Relaxed surfaces of WS4B2 (R3m)

Miller indices refer to the conventional cell with roughly a = 3.1 Å, c = 39.1 Å. A slab's termination, or an adsorbate's site, needn't be the most stable one. Unless it was free, the lattice is the bulk crystal's, which may come from another functional.

A (0001) slab (2 B, 4 S and 1 W atoms), relaxed in r2SCAN+rVV10 with the first 3 atoms held:
7
Lattice="3.1079 0 0 -1.5539 2.6915 0 0 0 24.5114" pbc="T T F"
B 1.554 0.897 9.889
S 0 1.794 10.71
S 0 0 13.972
S 0 0 7.37
B 1.554 0.897 8.192
W 0 1.794 15.557
S 0 0 17.141

A (11-20) slab (16 B, 32 S and 8 W atoms), relaxed in r2SCAN+rVV10:
56
Lattice="5.383 0 0 1.7943 13.0348 0 0 0 25.6175" pbc="T T F"
S 3.588 1.576 7.1
S 5.387 11.433 7.118
S 5.397 4.878 7.406
S 1.849 8.142 7.393
W 6.965 13.028 7.503
B 3.854 5.721 7.783
B 3.392 7.305 7.784
W 4.393 13.03 8.723
S 0.898 1.622 8.857
S 2.693 11.409 8.866
S 2.689 4.802 8.971
B 0.903 5.675 8.954
B 6.336 7.371 8.954
S 4.547 8.239 8.969
W 0.011 0.002 10.42
S 3.543 1.531 10.377
S 5.339 11.504 10.382
S 5.41 4.846 10.518
B 3.629 5.665 10.535
B 3.608 7.377 10.534
S 1.827 8.197 10.516
W 2.654 0.002 12.014
S 0.859 1.577 12.026
S 2.715 4.841 12.045
B 0.919 5.672 12.044
B 6.317 7.371 12.043
S 4.522 8.201 12.045
S 2.653 11.463 12.027
W 5.346 0.002 13.603
S 3.55 1.577 13.592
S 5.406 4.841 13.572
B 3.61 5.672 13.574
B 3.626 7.371 13.574
S 1.83 8.201 13.572
S 5.345 11.463 13.591
S 2.719 4.846 15.1
B 0.938 5.665 15.082
B 6.299 7.377 15.083
S 4.518 8.197 15.101
W 2.702 0.002 15.198
S 0.852 1.531 15.24
S 2.648 11.504 15.235
S 5.38 4.802 16.647
S 1.855 8.239 16.649
B 3.595 5.675 16.663
B 3.644 7.371 16.664
S 3.59 1.622 16.76
S 5.384 11.409 16.751
W 7.084 13.03 16.895
B 1.163 5.721 17.835
B 6.084 7.305 17.834
W 4.274 13.028 18.115
S 2.705 4.878 18.211
S 4.54 8.142 18.225
S 0.896 1.576 18.517
S 2.696 11.433 18.5

A (0 1 -1 11) slab (12 B, 24 S and 6 W atoms), relaxed in r2SCAN+rVV10 with the first 14 atoms held:
42
Lattice="3.1079 0 0 1.5539 16.3493 0 0 0 27.0549" pbc="T T F"
W 1.554 13.1 11.662
S 3.108 14.905 11.903
S 1.554 10.753 12.136
B 3.108 3.438 12.224
S 1.554 2.24 12.442
S 1.554 5.987 13.028
B 3.108 4.79 13.247
W 3.108 11.475 13.808
S 1.554 13.28 14.049
S 3.108 9.129 14.282
B 1.554 1.813 14.369
S 3.108 0.616 14.588
S 3.108 4.362 15.174
B 1.554 3.165 15.393
S 1.554 1.6 6.669
W 3.108 0.114 7.519
S 1.554 9.415 7.533
S 1.554 14.144 7.732
B 3.108 8.472 7.944
S 1.554 5.843 8.393
B 3.108 6.986 8.748
W 3.108 14.779 9.489
S 3.108 0.302 9.77
S 3.108 12.423 9.954
B 1.554 4.972 10.124
S 3.108 3.798 10.282
S 3.108 7.418 10.693
B 1.554 6.305 11.156
W 1.554 9.794 15.977
S 3.108 11.598 16.225
B 3.108 0.321 16.467
S 1.554 7.358 16.456
S 3.108 15.559 16.936
S 1.554 2.839 17.333
B 3.108 1.663 17.492
W 3.108 8.103 18.094
S 1.554 9.872 18.465
B 3.108 16.001 18.878
S 3.108 0.797 19.225
S 3.108 6.742 19.722
B 3.108 14.527 19.703
S 1.554 13.595 20.135

A (01-18) slab (10 B, 20 S and 5 W atoms), relaxed in r2SCAN+rVV10 with the first 11 atoms held:
35
Lattice="3.1079 0 0 0 14.8802 0 0 0 25.3867" pbc="T T F"
S 1.554 6.135 10.944
B 0 13.789 12.085
S 1.554 1.547 12.514
W 0 7.09 12.494
S 1.554 8.911 12.472
S 1.554 12.636 12.475
B 0 0.394 12.904
S 0 4.837 13.301
B 1.554 12.491 14.443
S 0 7.613 14.83
S 0 0.249 14.872
S 1.554 4.126 6.571
S 1.554 11.04 6.791
B 0 3.256 7.118
S 1.554 0.724 7.95
W 0 9.723 7.884
B 0 1.906 8.133
S 0 7.472 8.475
B 1.554 0.116 9.789
S 0 2.619 9.993
W 1.554 8.391 10.104
S 0 10.287 10.072
S 0 13.857 10.115
B 1.554 1.586 10.615
W 1.554 5.781 14.87
S 0 11.474 15.05
B 1.554 13.991 15.212
S 1.554 3.456 15.742
B 0 12.234 16.909
S 1.554 13.42 17.067
W 0 4.463 17.236
S 1.554 6.268 17.31
B 0 10.914 17.962
S 1.554 10.067 18.542
S 0 3.404 19.074
